Relaxed crystal structures

Ti4CN3 (C2/m), relaxed in r2SCAN:
{"group": "C2/m", "cell": {"a": 9.994, "b": 3.005, "c": 5.211, "beta": 100}, "sites": [["Ti", "4i", 0.1234, 0, 0.3718], ["Ti", "4i", 0.3764, 0, 0.1244], ["C", "2a", 0, 0, 0], ["N", "2d", 0, 0.5, 0.5], ["N", "4i", 0.251, 0, 0.7485]]}
